Relaxed point defects in Ba2CaBi2 (Cmc21)

Each is one defect in a periodic cell, named by the atoms that it adds and removes. Nearby atoms may have rearranged, and its site needn't be the most stable one. Unless it was free, the lattice is the bulk crystal's, which may come from another functional.

Bi in place of one Ba atom (Ba19Bi21Ca10, charge -3), relaxed in r2SCAN+rVV10:
50
Lattice="-2.5845 -9.646 -8.6942 2.5845 -9.646 8.6942 -10.3379 0 8.6942" pbc="T T T"
Ba -2.573 -10.059 -4.351
Ca -5.124 -7.592 -3.017
Bi -2.59 -6.16 -1.927
Bi -5.145 -10.69 -1.804
Ba -2.691 -13.352 -1.734
Ba -7.729 -8.967 0.045
Ba -2.53 -8.961 0.098
Ca -0.004 -11.621 1.255
Ca -5.159 -11.494 1.331
Ca -10.655 -11.264 1.282
Ca -2.28 -1.643 1.306
Ba 0.007 -16.02 1.383
Bi -2.602 -13.138 1.979
Bi -7.864 -12.892 2.122
Bi -5.037 -3.254 2.195
Bi -2.701 -17.984 2.59
Bi -5.146 -8.418 2.568
Bi -10.196 -8.342 2.598
Bi 0.012 -3.45 2.576
Bi 0.067 -8.534 2.692
Ba -5.295 -15.381 2.922
Ba -2.539 -5.778 2.943
Ba -7.667 -5.682 2.954
Ba -2.585 -10.391 4.327
Ba -7.794 -10.217 4.373
Ba -5.135 -0.518 4.397
Ca -5.126 -7.774 5.727
Ca -10.38 -7.561 5.673
Ca -8.136 -17.592 6.046
Ca 0.313 -7.929 6.019
Bi -5.323 -15.996 6.446
Bi -10.346 -15.434 6.501
Bi -2.474 -6.337 6.52
Bi -7.707 -6.195 6.528
Bi -7.435 -1.407 6.827
Bi -0.344 -11.044 6.871
Bi -5.163 -10.781 6.913
Bi -10.344 -10.657 6.871
Ba -7.667 -13.368 7.022
Ba -5.051 -3.923 7.313
Ba -2.69 -13.606 7.438
Ba -10.327 -3.876 7.574
Ba -2.614 -9.007 8.783
Ba -7.787 -8.913 8.768
Ca -5.175 -11.512 10.074
Bi -7.751 -13.221 10.584
Bi -5.289 -8.49 11.371
Ba -7.72 -5.725 11.714
Ba -7.812 -10.713 13.055
Bi -7.728 -9.957 16.463

Bi in place of one Ba atom (Ba19Bi21Ca10, charge -2, atomic moments summing to 0.5 μB), relaxed in r2SCAN+rVV10:
50
Lattice="-2.5845 -9.646 -8.6942 2.5845 -9.646 8.6942 -10.3379 0 8.6942" pbc="T T T"
Ba -2.562 -10.074 -4.353
Ca -5.127 -7.607 -3.038
Bi -2.591 -6.161 -1.967
Bi -5.181 -10.704 -1.814
Ba -2.687 -13.361 -1.731
Ba -7.744 -8.98 0.038
Ba -2.533 -8.955 0.078
Ca -0.004 -11.592 1.24
Ca -5.161 -11.491 1.331
Ca -10.627 -11.316 1.321
Ca -2.297 -1.688 1.347
Ba -0.012 -15.893 1.525
Bi -2.595 -13.108 1.998
Bi -7.861 -12.902 2.109
Bi -5.05 -3.252 2.19
Bi -10.222 -8.35 2.549
Bi -2.695 -18.005 2.564
Bi -5.143 -8.421 2.559
Bi 0.011 -3.473 2.596
Bi 0.066 -8.517 2.682
Ba -5.286 -15.376 2.908
Ba -7.681 -5.688 2.939
Ba -2.552 -5.79 2.955
Ba -2.559 -10.381 4.327
Ba -7.798 -10.22 4.36
Ba -5.156 -0.517 4.401
Ca -10.385 -7.574 5.638
Ca -5.129 -7.785 5.722
Ca -8.11 -17.565 6.021
Ca 0.304 -7.898 5.987
Bi -5.314 -16 6.437
Bi -2.48 -6.353 6.529
Bi -7.712 -6.199 6.501
Bi -10.341 -15.452 6.562
Bi -7.59 -1.435 6.817
Bi -0.185 -11.076 6.86
Bi -5.128 -10.799 6.898
Bi -10.349 -10.658 6.852
Ba -7.668 -13.37 7.024
Ba -5.059 -3.928 7.3
Ba -2.685 -13.624 7.428
Ba -10.328 -3.947 7.632
Ba -2.592 -9.023 8.788
Ba -7.787 -8.906 8.751
Ca -5.169 -11.503 10.057
Bi -7.748 -13.184 10.588
Bi -5.269 -8.48 11.365
Ba -7.71 -5.723 11.75
Ba -7.801 -10.667 13.025
Bi -7.747 -9.848 16.555

Bi in place of one Ba atom (Ba39Bi41Ca20, charge +1), relaxed in r2SCAN+rVV10:
100
Lattice="0 0 -17.3884 12.9224 9.646 -8.6942 12.9224 -9.646 -8.6942" pbc="T T T"
Bi 23.215 1.199 -32.292
Ba 20.691 -0.716 -30.414
Ca 23.253 1.872 -29.152
Ca 18.094 1.829 -29.088
Bi 20.67 3.394 -28.295
Bi 18.114 -1.217 -27.879
Bi 23.266 -1.167 -27.895
Ba 15.616 -3.878 -27.472
Ba 18.111 5.704 -27.504
Ba 15.517 0.656 -26.047
Ba 20.704 0.707 -26.041
Ca 23.293 -1.841 -24.763
Ca 12.921 -1.908 -24.732
Ca 18.116 -1.867 -24.723
Bi 15.525 -3.428 -23.961
Bi 10.32 -3.423 -23.947
Bi 20.716 -3.387 -23.924
Bi 12.921 6.139 -23.799
Ba 12.926 -5.951 -23.569
Bi 12.923 1.157 -23.539
Bi 18.104 1.174 -23.521
Bi 23.3 1.216 -23.463
Ba 18.114 -5.752 -23.149
Ba 10.31 3.857 -23.137
Ba 15.535 3.854 -23.14
Ba 12.921 9.017 -21.769
Ba 15.509 -0.754 -21.702
Ba 10.341 -0.742 -21.696
Ba 20.687 -0.674 -21.707
Ca 7.765 1.821 -20.365
Ca 12.925 1.828 -20.386
Ca 18.082 1.812 -20.36
Ca 23.289 1.829 -20.282
Bi 12.927 -6.239 -19.783
Bi 5.168 3.356 -19.587
Bi 10.34 3.377 -19.576
Bi 15.51 3.377 -19.574
Bi 20.674 3.359 -19.57
Bi 18.113 -1.255 -19.187
Bi 7.735 -1.242 -19.187
Bi 12.921 -1.231 -19.175
Bi 23.414 -1.2 -19.165
Ba 12.923 5.761 -18.891
Ba 10.366 -3.934 -18.813
Ba 15.482 -3.939 -18.8
Ba 7.774 5.734 -18.792
Ba 18.068 5.734 -18.777
Ba 12.921 -8.848 -17.396
Ba 10.342 0.666 -17.359
Ba 15.502 0.666 -17.354
Ba 5.194 0.666 -17.328
Ba 20.646 0.653 -17.324
Ca 7.76 -1.895 -16.032
Ca 12.92 -1.891 -16.019
Ca 18.079 -1.897 -16.025
Ca 2.466 -1.815 -15.999
Ca 23.383 -1.808 -16.002
Bi 5.12 -3.386 -15.294
Bi 20.728 -3.378 -15.28
Bi 12.918 6.194 -15.303
Bi 10.345 -3.462 -15.211
Bi 15.492 -3.463 -15.2
Bi 2.634 1.186 -14.903
Bi 7.763 1.173 -14.838
Bi 12.918 1.163 -14.834
Bi 18.077 1.174 -14.845
Ba 10.345 3.86 -14.481
Ba 15.493 3.861 -14.474
Ba 7.717 -5.754 -14.429
Ba 18.12 -5.755 -14.44
Ba 12.919 -5.755 -14.28
Ba 12.921 8.861 -13.078
Ba 5.155 -0.727 -13.028
Ba 10.321 -0.721 -13.014
Ba 15.517 -0.716 -13.018
Ca 2.595 1.87 -11.771
Ca 7.746 1.824 -11.689
Ca 12.921 1.807 -11.692
Bi 5.17 3.388 -10.885
Bi 10.339 3.372 -10.897
Bi 15.504 3.374 -10.893
Bi 12.917 -1.291 -10.511
Bi 2.578 -1.17 -10.505
Bi 7.729 -1.222 -10.481
Bi 12.919 -6.402 -10.359
Ba 10.231 -3.875 -10.072
Ba 7.74 5.691 -10.078
Ba 12.92 5.632 -9.982
Bi 12.916 -9.252 -9.013
Ba 10.326 0.654 -8.658
Ba 5.132 0.7 -8.648
Ca 2.549 -1.842 -7.368
Ca 7.725 -1.863 -7.322
Bi 5.125 -3.384 -6.507
Bi 2.54 1.22 -6.073
Bi 7.736 1.182 -6.136
Ba 7.729 -5.755 -5.79
Ba 5.153 -0.656 -4.314
Ca 2.549 1.828 -2.89
Bi 2.428 -1.208 -1.765

Bi in place of one Ba atom (Ba39Bi41Ca20, charge -1), relaxed in r2SCAN+rVV10:
100
Lattice="0 0 -17.3884 12.9224 9.646 -8.6942 12.9224 -9.646 -8.6942" pbc="T T T"
Bi 23.175 1.203 -32.37
Ba 20.701 -0.668 -30.446
Ca 18.099 1.872 -29.158
Bi 20.671 3.426 -28.377
Bi 18.131 -1.131 -27.915
Bi 23.26 -1.076 -27.944
Ba 15.603 -3.773 -27.619
Ba 18.116 5.679 -27.484
Ba 15.497 0.721 -26.081
Ba 20.722 0.766 -26.079
Ca 12.917 -1.898 -24.818
Ca 18.109 -1.824 -24.769
Ca 23.298 -1.808 -24.845
Ca 15.236 7.807 -24.698
Ba 12.917 -6.053 -24.099
Bi 15.519 -3.413 -24.05
Bi 10.309 -3.4 -24.039
Bi 20.71 -3.345 -24.002
Bi 12.919 1.164 -23.542
Bi 18.125 1.19 -23.512
Bi 23.33 1.204 -23.407
Bi 12.913 6.048 -23.429
Ba 18.11 -5.737 -23.262
Ba 10.267 3.831 -23.084
Ba 15.568 3.841 -23.07
Ba 15.496 -0.768 -21.754
Ba 10.331 -0.747 -21.753
Ba 12.913 9.172 -21.795
Ba 20.736 -0.643 -21.721
Ca 10.329 -7.698 -20.572
Ca 15.497 -7.703 -20.575
Ca 12.921 1.856 -20.384
Ca 7.727 1.81 -20.345
Ca 18.102 1.797 -20.328
Bi 12.915 -6.185 -19.887
Bi 5.064 3.264 -19.566
Bi 20.753 3.27 -19.542
Bi 10.307 3.378 -19.541
Bi 15.528 3.378 -19.52
Bi 23.313 -1.478 -19.242
Bi 7.72 -1.273 -19.225
Bi 18.11 -1.291 -19.218
Bi 12.913 -1.222 -19.207
Ba 12.912 5.851 -19.144
Ba 7.72 5.75 -18.863
Ba 10.36 -3.929 -18.829
Ba 15.462 -3.94 -18.814
Ba 18.104 5.753 -18.839
Ba 12.909 -8.744 -17.423
Ba 20.667 0.547 -17.35
Ba 5.16 0.563 -17.35
Ba 10.318 0.636 -17.386
Ba 15.501 0.619 -17.382
Ca 7.734 -1.903 -16.043
Ca 12.905 -1.88 -16.045
Ca 18.087 -1.908 -16.032
Bi 12.907 6.168 -15.507
Bi 5.085 -3.374 -15.283
Bi 20.739 -3.371 -15.251
Bi 10.325 -3.417 -15.243
Bi 15.488 -3.411 -15.235
Bi 2.655 1.194 -14.977
Bi 7.751 1.19 -14.896
Bi 12.908 1.193 -14.903
Bi 18.071 1.188 -14.906
Ba 10.333 3.903 -14.574
Ba 15.486 3.899 -14.592
Ba 7.774 -5.77 -14.359
Ba 18.032 -5.778 -14.376
Ba 12.904 -5.715 -14.232
Ba 5.119 -0.682 -13.065
Ba 12.908 8.705 -13.123
Ba 10.33 -0.657 -13.044
Ba 15.49 -0.649 -13.046
Ca 7.725 1.865 -11.753
Ca 12.912 1.896 -11.769
Ca 10.645 -7.885 -11.318
Ca 15.164 -7.887 -11.312
Bi 5.149 3.417 -10.965
Bi 10.319 3.402 -10.969
Bi 15.507 3.406 -10.985
Bi 12.91 -5.827 -10.713
Bi 2.562 -1.083 -10.555
Bi 7.689 -1.138 -10.52
Bi 12.916 -1.104 -10.538
Ba 10.218 -3.775 -10.217
Ba 7.718 5.649 -10.032
Ba 12.913 5.547 -9.752
Bi 12.898 9.509 -9.241
Ba 10.333 0.711 -8.69
Ba 5.093 0.753 -8.684
Ca 2.518 -1.807 -7.45
Ca 7.713 -1.816 -7.366
Ca 10.59 7.804 -7.31
Bi 5.11 -3.333 -6.582
Bi 7.698 1.206 -6.14
Bi 2.479 1.21 -6.026
Ba 7.715 -5.74 -5.913
Ba 5.08 -0.609 -4.325
Bi 2.503 -1.476 -1.84

Bi in place of one Ba atom (Ba39Bi41Ca20, atomic moments summing to 0.6 μB), relaxed in r2SCAN+rVV10:
100
Lattice="0 0 -17.3884 12.9224 9.646 -8.6942 12.9224 -9.646 -8.6942" pbc="T T T"
Bi 23.171 1.196 -32.31
Ba 20.689 -0.723 -30.426
Ca 23.237 1.891 -29.197
Ca 18.089 1.827 -29.105
Bi 20.661 3.396 -28.314
Bi 18.12 -1.203 -27.882
Bi 23.266 -1.136 -27.914
Ba 15.6 -3.865 -27.499
Ba 18.108 5.692 -27.522
Ba 15.507 0.662 -26.055
Ba 20.712 0.717 -26.057
Ca 23.293 -1.836 -24.801
Ca 12.918 -1.923 -24.746
Ca 18.11 -1.862 -24.722
Ca 15.288 7.843 -24.706
Bi 10.314 -3.435 -23.959
Bi 15.523 -3.437 -23.958
Bi 20.716 -3.376 -23.938
Ba 12.925 -6.031 -23.752
Bi 12.916 6.085 -23.601
Bi 12.915 1.155 -23.546
Bi 18.116 1.177 -23.521
Bi 23.31 1.211 -23.446
Ba 18.122 -5.759 -23.16
Ba 10.283 3.851 -23.121
Ba 15.553 3.855 -23.125
Ba 12.92 9.1 -21.767
Ba 10.339 -0.744 -21.722
Ba 15.504 -0.748 -21.719
Ba 20.705 -0.652 -21.715
Ca 7.755 1.807 -20.355
Ca 12.92 1.84 -20.394
Ca 18.086 1.8 -20.35
Ca 23.395 1.788 -20.192
Bi 12.923 -6.243 -19.871
Bi 5.126 3.3 -19.589
Bi 20.705 3.304 -19.571
Bi 10.326 3.374 -19.561
Bi 15.517 3.374 -19.564
Bi 23.356 -1.354 -19.221
Bi 7.728 -1.263 -19.212
Bi 18.113 -1.274 -19.205
Bi 12.915 -1.229 -19.189
Ba 12.918 5.814 -19.029
Ba 10.375 -3.953 -18.843
Ba 15.462 -3.954 -18.833
Ba 7.749 5.731 -18.806
Ba 18.084 5.726 -18.78
Ba 12.915 -8.803 -17.421
Ba 10.338 0.646 -17.367
Ba 15.5 0.647 -17.371
Ba 5.176 0.607 -17.325
Ba 20.656 0.592 -17.33
Ca 7.755 -1.914 -16.054
Ca 12.913 -1.902 -16.039
Ca 18.075 -1.915 -16.04
Bi 12.913 6.172 -15.411
Bi 5.091 -3.371 -15.331
Bi 20.741 -3.369 -15.293
Bi 10.338 -3.462 -15.247
Bi 15.488 -3.461 -15.24
Bi 2.674 1.184 -14.905
Bi 7.765 1.159 -14.851
Bi 12.91 1.154 -14.851
Bi 18.066 1.164 -14.863
Ba 10.348 3.872 -14.504
Ba 15.479 3.873 -14.501
Ba 20.636 3.879 -14.514
Ba 7.733 -5.763 -14.417
Ba 18.089 -5.768 -14.429
Ba 12.909 -5.739 -14.232
Ba 12.913 8.782 -13.109
Ba 5.142 -0.746 -13.041
Ba 10.328 -0.733 -13.022
Ba 15.502 -0.732 -13.023
Ca 2.608 1.885 -11.801
Ca 7.736 1.818 -11.7
Ca 12.915 1.816 -11.712
Bi 5.17 3.392 -10.884
Bi 10.333 3.367 -10.915
Bi 15.498 3.372 -10.916
Bi 12.915 -6.144 -10.535
Bi 7.711 -1.212 -10.484
Bi 12.914 -1.243 -10.512
Bi 2.569 -1.145 -10.52
Ba 10.236 -3.862 -10.109
Ba 7.734 5.669 -10.074
Ba 12.915 5.577 -9.85
Bi 12.896 -9.545 -9.197
Ba 5.116 0.7 -8.661
Ba 10.334 0.659 -8.662
Ca 2.537 -1.839 -7.403
Ca 7.722 -1.861 -7.321
Ca 10.54 7.838 -7.313
Bi 5.115 -3.372 -6.513
Bi 2.515 1.213 -6.058
Bi 7.721 1.184 -6.139
Ba 5.122 -0.627 -4.321
Ca 2.428 1.79 -2.806
Bi 2.463 -1.35 -1.821
